Relaxed structures from a DFT study of an O vacancy near the interface of monoclinic HfO2(001) on amorphous SiO2

They can include metastable forms and reference structures, such as a clean host or a free molecule. Learned potentials proposed many of the starting structures, and made any amorphous part.

A periodic cell (Hf100O355Si78, charge -1, net moment 1 μB), relaxed in HSE06:
533
Lattice="11.5873 11.5557 0 -11.3424 11.5557 0 0 0 26.6217" pbc="T T T"
O -0.963 1.826 0.114
O 0.527 4.081 0.06
O 2.879 8.643 0.101
O -3.521 8.839 0.107
O 7.944 8.83 0.118
O -8.006 11.326 0.095
O 3.457 11.325 0.09
O -0.838 13.386 0.109
O 0.654 15.638 0.056
O 2.999 20.203 0.088
O 1.173 6.738 0.21
O 1.305 18.292 0.212
O -5.178 15.711 0.312
O 6.284 15.714 0.313
O -1.827 5.302 0.527
O 0.59 9.312 0.512
O -8.561 13.856 0.514
O 2.906 13.858 0.509
O -1.703 16.852 0.522
O 0.712 20.864 0.519
O -3.883 11.818 0.62
O 7.574 11.808 0.638
Hf -5.772 11.41 0.687
Hf 5.68 11.403 0.722
O -6.005 7.028 0.751
O 5.445 7.029 0.777
Hf 3.675 18.345 0.948
Hf 3.539 6.788 0.977
Hf -1.46 9.019 0.978
Hf -1.346 20.571 0.987
Hf 0.786 2.233 1.231
Hf 0.913 13.79 1.228
Hf -3.705 4.489 1.258
Hf -3.579 16.045 1.255
Hf -2.215 12.348 1.413
Hf 9.241 12.347 1.419
Hf -6.608 14.752 1.399
Hf 4.851 14.754 1.398
Hf 0.133 5.59 1.592
Hf -9.056 10.099 1.556
Hf 2.422 10.104 1.565
Hf 0.254 17.144 1.591
Hf -4.639 7.994 1.682
Hf 6.819 7.995 1.698
O 3.625 4.899 1.768
O -10.141 11.872 1.781
O 1.324 11.875 1.778
O -3.026 14.242 1.819
O 8.442 14.245 1.812
O 3.743 16.469 1.756
O -5.605 9.735 1.89
O 5.878 9.738 1.925
O -0.832 7.357 2.007
O -0.713 18.907 2.007
O -1.336 10.692 2.398
O 10.131 10.693 2.4
O -5.87 13.002 2.362
O 5.603 13.011 2.361
O 0.911 3.778 2.547
O -3.716 6.171 2.469
O 1.034 15.333 2.545
O -3.597 17.723 2.461
O -8.177 8.355 2.564
O 3.294 8.365 2.578
O -0.638 1.746 2.743
O -2.844 8.67 2.722
O 8.623 8.666 2.732
O -0.519 13.303 2.739
O 1.693 6.273 2.813
O -7.605 10.961 2.785
O 3.882 10.968 2.763
O -5.036 15.57 2.829
O 6.429 15.58 2.83
O 1.798 17.825 2.827
O -1.131 5.122 3.234
O -7.798 14.405 3.23
O 3.67 14.417 3.219
O -1.017 16.67 3.225
O 1.252 9.745 3.267
O -3.197 12.113 3.285
O 8.276 12.121 3.301
O 1.376 21.292 3.271
O -5.576 7.583 3.489
O 5.895 7.575 3.511
Hf 2.623 4.617 3.703
Hf -1.964 6.975 3.717
Hf -6.626 9.348 3.749
Hf -11.127 11.554 3.657
Hf 0.347 11.563 3.657
Hf -4.191 13.847 3.695
Hf 7.267 13.852 3.7
Hf 2.75 16.171 3.698
Hf -1.853 18.521 3.718
Hf 4.85 9.347 3.8
Hf -7.372 12.607 4.035
Hf 4.112 12.605 4.04
Hf 1.78 7.942 4.136
Hf -2.791 10.302 4.104
Hf 8.669 10.303 4.12
Hf 1.891 19.485 4.135
Hf -0.605 3.353 4.163
Hf -5.142 5.69 4.184
Hf -0.481 14.91 4.162
Hf -5.024 17.243 4.185
O -9.404 12.339 4.415
O 2.059 12.363 4.402
O -2.606 3.049 4.51
O 4.325 5.375 4.487
O -4.805 10.028 4.461
O 6.674 10.017 4.482
O -2.485 14.596 4.512
O 4.449 16.951 4.481
O -0.23 7.562 4.566
O -0.12 19.114 4.569
O -0.913 10.562 5.046
O 10.561 10.55 5.043
O -5.48 12.871 5.034
O 5.984 12.925 5.027
O 1.308 3.628 5.104
O -3.238 5.944 5.122
O 1.427 15.204 5.101
O -3.124 17.481 5.103
O 3.638 8.205 5.158
O -7.82 8.254 5.157
O -0.311 1.466 5.337
O 4.334 10.795 5.315
O -0.186 13.03 5.338
O 2.064 6.061 5.41
O -2.497 8.394 5.375
O -7.082 10.721 5.35
O -4.736 15.329 5.387
O 6.738 15.36 5.395
O 2.197 17.636 5.417
O -2.396 19.945 5.388
O 1.387 8.973 5.919
O -3.181 11.307 5.922
O -7.746 13.595 5.906
O 3.715 13.627 5.895
O 1.487 20.521 5.921
O -0.962 4.383 5.96
O -5.501 6.606 6.05
O 8.297 11.246 5.957
O -0.845 15.949 5.954
O 5.961 6.581 6.062
Hf 1.592 1.734 6.287
Hf -0.581 8.626 6.341
Hf 6.279 10.824 6.349
Hf -5.178 10.963 6.294
Hf 1.731 13.284 6.284
Hf -2.863 15.632 6.345
Hf -0.491 20.173 6.348
Hf -2.979 4.059 6.351
Hf 3.926 6.354 6.379
Hf 4.06 17.908 6.378
Hf 3.187 9.646 6.732
Hf -8.358 9.652 6.745
Hf -1.432 11.983 6.712
Hf 10.019 11.971 6.709
Hf -6.025 14.307 6.718
Hf 5.451 14.285 6.709
Hf 0.779 5.062 6.791
Hf -3.752 7.355 6.792
Hf 0.9 16.618 6.786
Hf -3.673 18.956 6.806
O -9.328 11.44 7.043
O 2.165 11.448 7.043
O 4.364 4.525 7.144
O -4.74 9.129 7.106
O -2.368 13.803 7.134
O 9.087 13.79 7.127
O 4.499 16.089 7.14
O -0.146 6.854 7.236
O -0.017 18.41 7.239
O -0.585 10.283 7.641
O -0.464 21.832 7.638
O 1.65 3.347 7.715
O -5.134 12.606 7.657
O 6.323 12.593 7.672
O 1.773 14.909 7.712
O -2.89 5.658 7.772
O 3.98 7.92 7.797
O -7.461 7.958 7.766
O -2.788 17.229 7.768
O 0.108 1.287 7.949
O -6.677 10.517 7.931
O 0.232 12.84 7.946
O 2.437 5.899 8.041
O -2.102 8.193 8.036
O 4.795 10.508 7.961
O -4.322 15.185 7.989
O 7.149 15.182 7.995
O 2.576 17.469 8.039
O -1.976 19.738 8.038
O 2.019 9.297 8.498
O -2.518 11.64 8.513
O 8.974 11.656 8.538
O -7.06 13.983 8.542
O 4.398 13.984 8.53
O 2.13 20.851 8.506
O -0.31 4.704 8.621
O -0.194 16.255 8.61
O -4.795 7.036 8.679
O 6.674 7.063 8.664
Hf -5.793 8.806 8.937
Hf 5.679 8.816 8.918
Hf -10.386 11.104 8.872
Hf 1.116 11.102 8.858
Hf -3.43 13.432 8.895
Hf 8.024 13.425 8.896
Hf 3.322 4.204 8.973
Hf 3.454 15.756 8.963
Hf -1.228 6.513 9.067
Hf -1.109 18.062 9.063
Hf 9.345 9.835 9.341
Hf -6.642 12.148 9.285
Hf 4.85 12.154 9.285
Hf 0.157 2.889 9.371
Hf -4.362 5.205 9.433
Hf 2.497 7.558 9.443
Hf -2.08 9.837 9.351
Hf 0.286 14.443 9.367
Hf -4.24 16.774 9.42
Hf 2.613 19.105 9.45
O -4.069 9.536 9.729
O -8.639 11.804 9.667
O 2.843 11.813 9.668
O 7.389 9.503 9.773
O -6.245 16.462 9.85
O -1.83 2.447 9.867
O 0.528 7.104 9.92
O -1.703 13.986 9.871
O 5.221 16.449 9.862
O 0.652 18.651 9.923
O -0.205 10.136 10.194
O -4.756 12.399 10.25
O -0.106 21.678 10.192
O 2.019 3.17 10.307
O 6.724 12.398 10.269
O 2.143 14.739 10.302
O -2.502 5.381 10.401
O -7.039 7.738 10.389
O 4.419 7.731 10.403
O -2.382 16.921 10.383
O 0.461 0.982 10.544
O -6.324 10.226 10.511
O 5.142 10.244 10.524
O 0.598 12.549 10.544
O -4.009 14.851 10.522
O 7.458 14.851 10.533
O 2.833 5.588 10.633
O 2.959 17.155 10.634
O -1.769 7.913 10.733
O -1.651 19.446 10.744
O 2.109 8.844 11.101
O 8.962 10.944 11.143
O -2.492 10.953 11.133
O -7.026 13.17 11.069
O 4.449 13.191 11.064
O 2.23 20.389 11.103
O -0.09 15.428 11.247
O -0.21 3.866 11.257
O -4.749 6.124 11.516
Hf -9.026 12.76 11.522
Hf 2.453 12.767 11.514
O -4.623 17.685 11.508
Hf -2.246 3.626 11.582
Hf 4.71 5.939 11.611
Hf 7.058 10.448 11.621
Hf -4.398 10.456 11.598
Hf -2.126 15.183 11.574
Hf 4.834 17.478 11.622
Hf 0.12 8.254 11.702
Hf 0.231 19.799 11.705
Hf -0.703 11.536 11.82
Hf 10.748 11.522 11.82
Hf -5.213 13.757 11.784
Hf 6.257 13.755 11.797
Hf -7.615 9.464 11.892
Hf 3.849 9.472 11.891
Hf 1.558 4.589 12.027
Hf 1.675 16.146 12.021
O -8.442 11.138 12.348
Hf -3.048 7.03 12.377
O -3.933 8.76 12.377
O 7.537 8.762 12.418
O 3.024 11.148 12.352
Hf -2.931 18.587 12.391
O -6.334 15.41 12.48
O 5.138 15.418 12.494
O 1.465 6.876 12.566
O 1.583 18.424 12.568
O -0.443 9.841 12.704
O -0.321 21.388 12.708
O 2.542 2.887 12.846
O -1.708 13.203 12.793
O 9.759 13.198 12.797
O 2.666 14.449 12.84
O -4.141 12.228 12.874
O 7.324 12.226 12.89
O -7.465 7.709 12.997
O 4.003 7.721 13.004
O -3.728 14.626 13.032
O 7.743 14.626 13.043
O -2.111 4.944 13.084
O -6.007 10.505 13.082
O 5.451 10.504 13.101
O -10.657 12.2 13.148
O -1.991 16.498 13.078
O -0.978 7.073 13.179
O 0.806 12.21 13.155
O -0.857 18.625 13.192
O 3.291 5.396 13.263
O 3.409 16.943 13.268
Si -7.343 14.663 13.534
Si 4.118 14.667 13.537
Si 2.717 6.885 13.582
O -6.563 13.156 13.6
O 4.902 13.161 13.6
Si -3.096 13.26 13.635
Si 8.373 13.258 13.645
O 0.595 16.33 13.649
Si 2.836 18.433 13.583
O 0.479 4.783 13.652
Si -0.874 5.582 13.932
Si -0.756 17.129 13.934
Si -6.311 11.607 14.227
Si 5.148 11.615 14.236
O 1.597 9.822 14.27
O 1.722 21.367 14.267
O -3.394 6.923 14.363
O -3.268 18.463 14.378
Si -10.648 11.268 14.456
Si 0.812 11.277 14.463
O -7.439 15.083 15.046
O 2.298 7.403 15.061
O -0.692 11.009 15.06
O 10.78 11.004 15.06
O -7.543 11.054 15.071
O 3.91 11.079 15.082
O 4.012 15.07 15.054
O 2.422 18.951 15.062
O -3.151 13.238 15.26
O 8.319 13.237 15.27
O -5.21 11.803 15.382
O 6.25 11.811 15.39
O -1.053 5.374 15.534
Si 1.613 8.796 15.533
O -0.938 16.912 15.534
Si 1.736 20.344 15.534
O -2.502 9.094 15.571
O 8.967 9.088 15.573
O -9.839 11.948 15.71
O 1.611 11.954 15.725
Si -3.241 7.648 15.771
Si -3.112 19.197 15.781
O 0.069 8.642 15.962
Si -1.114 9.763 16.013
O 0.195 20.193 15.968
Si -0.988 21.315 16.014
Si -4.456 12.94 16.225
Si 7.009 12.946 16.23
Si -8.572 11.117 16.293
Si 2.882 11.127 16.305
O -4.697 7.85 16.422
O 6.777 7.843 16.435
O -5.348 14.291 16.439
O 6.121 14.302 16.436
Si -6.74 15.136 16.484
Si 4.725 15.139 16.485
O -9.005 9.588 16.673
O 2.455 9.594 16.677
O 4.773 5.152 16.793
O 4.888 16.715 16.777
O -2.445 6.868 16.98
O -2.308 18.422 16.988
Si -1.213 5.833 17.07
Si -1.085 17.377 17.07
O -1.23 10.312 17.512
O 10.237 10.315 17.51
O -7.823 14.515 17.497
O 3.654 14.521 17.512
O 0.144 6.557 17.573
O -7.945 11.87 17.563
O 3.506 11.876 17.58
O 0.281 18.089 17.563
O -6.89 7.707 17.665
O 4.572 7.708 17.654
O -4.135 12.33 17.687
O 7.324 12.337 17.694
Si -5.379 8.312 17.791
Si 6.08 8.316 17.791
Si 4.195 6.151 17.932
O -5.141 9.896 17.883
O 6.316 9.903 17.873
Si 4.323 17.703 17.933
O 2.615 5.999 18.119
O 2.746 17.547 18.14
O -1.445 4.666 18.215
O -1.322 16.214 18.218
Si -8.275 13.242 18.362
Si 3.193 13.253 18.377
O 1.495 1.709 18.693
Si -4.429 11.087 18.712
Si 7.03 11.087 18.71
O 1.621 13.292 18.71
Si 1.196 6.367 18.773
Si 1.319 17.914 18.777
Si -1.398 10.589 19.076
Si 10.061 10.587 19.074
O -4.808 7.688 19.188
O 6.638 7.705 19.199
O 4.958 5.675 19.27
O 5.102 17.21 19.256
O -2.994 10.702 19.376
O 8.464 10.695 19.37
O -0.595 11.935 19.441
O 10.858 11.934 19.446
O 1.322 7.716 19.631
O 1.434 19.27 19.626
Si -0.753 4.376 19.685
O 0.654 5.178 19.722
O -7.373 13.285 19.683
O 4.097 13.29 19.697
Si -0.637 15.93 19.692
O 0.771 16.731 19.73
Si 0.384 1.466 19.849
O -0.715 9.394 19.934
O -5.511 11.402 19.866
O 5.95 11.396 19.867
Si 0.507 13.028 19.858
O -0.599 20.947 19.933
O -0.444 2.833 19.997
O -0.331 14.388 20.017
Si -5.323 6.428 20.056
Si 6.125 6.443 20.066
O -4.086 5.446 20.322
O -3.979 17.016 20.324
Si 0.729 8.918 20.503
O -9.646 10.118 20.454
O 1.824 10.122 20.457
Si 0.845 20.471 20.5
Si 4.944 12.348 20.687
Si -6.526 12.35 20.68
O -1.673 4.862 20.925
O -1.564 16.425 20.923
O -10.157 12.55 21.196
O 1.309 12.551 21.204
O -6.003 6.824 21.48
O 5.452 6.835 21.495
O -7.664 11.546 21.545
O -5.52 13.289 21.508
O 5.958 13.275 21.517
Si -3.138 5.012 21.554
Si -9.267 11.232 21.582
Si 2.202 11.234 21.587
O 3.805 11.546 21.552
Si -3.028 16.579 21.553
O -6.128 15.765 21.997
O 5.354 15.755 21.992
O 0.558 8.477 22.055
O 7.875 15.148 22.15
O -3.605 15.16 22.147
O 0.674 20.031 22.052
Si -5.105 14.568 22.377
Si 6.373 14.558 22.381
Si 5.027 5.712 22.581
Si 5.157 17.259 22.569
O -3.172 6.194 22.683
O -3.056 17.76 22.684
O -9.749 10.603 23.016
O 1.724 10.603 23.021
O 3.538 5.841 23.126
O 3.665 17.381 23.105
Si 0.754 9.33 23.414
Si 0.866 20.887 23.41
O -5.461 5.847 23.852
O -0.682 9.813 23.947
O -5.288 14.03 23.9
O 6.187 14.03 23.907
O -5.339 17.4 23.859
O -0.572 21.369 23.941
Si -4.066 6.613 23.987
Si -3.947 18.174 23.992
O -4.342 8.175 24.251
O 7.112 8.176 24.263
O 10.256 12.25 24.341
O -1.202 12.252 24.334
O -0.226 2.975 24.427
O 1.709 4.668 24.37
O -0.104 14.536 24.422
O 1.834 16.223 24.363
O -3.176 10.409 24.493
O 8.277 10.409 24.506
Si 3.214 5.176 24.578
O 1.343 8.41 24.601
O -7.811 12.988 24.593
O 3.66 12.989 24.59
Si 3.341 16.726 24.561
O 1.453 19.968 24.6
O -0.752 5.492 24.762
Si -1.651 10.762 24.803
Si 9.805 10.759 24.807
O -0.625 17.053 24.76
Si -6.536 13.988 24.906
Si 4.936 13.986 24.909
O -7.198 15.447 24.928
O 4.27 15.445 24.924
Si 0.332 4.35 25.075
Si 0.457 15.909 25.071
Si -0.367 1.602 25.218
Si -0.241 13.163 25.213
O -3.311 6.029 25.296
Si -4.184 9.416 25.298
Si 7.273 9.415 25.315
O -3.185 17.587 25.296
O 3.442 6.21 25.734
O -5.512 10.203 25.715
O 5.945 10.194 25.745
O -10.208 12.622 25.675
O 1.26 12.627 25.67
O 3.57 17.773 25.708
Si -1.775 6.212 25.779
Si -1.65 17.769 25.778
O -1.32 7.718 26.009
Si -8.574 12.651 25.987
Si 2.895 12.651 25.982
O -1.191 19.274 26.012
Si 1.383 8.219 26.201
Si 1.5 19.773 26.199
O -1.488 10.759 26.417
O 9.975 10.753 26.42
O -6.13 13.389 26.373
O 5.334 13.388 26.378
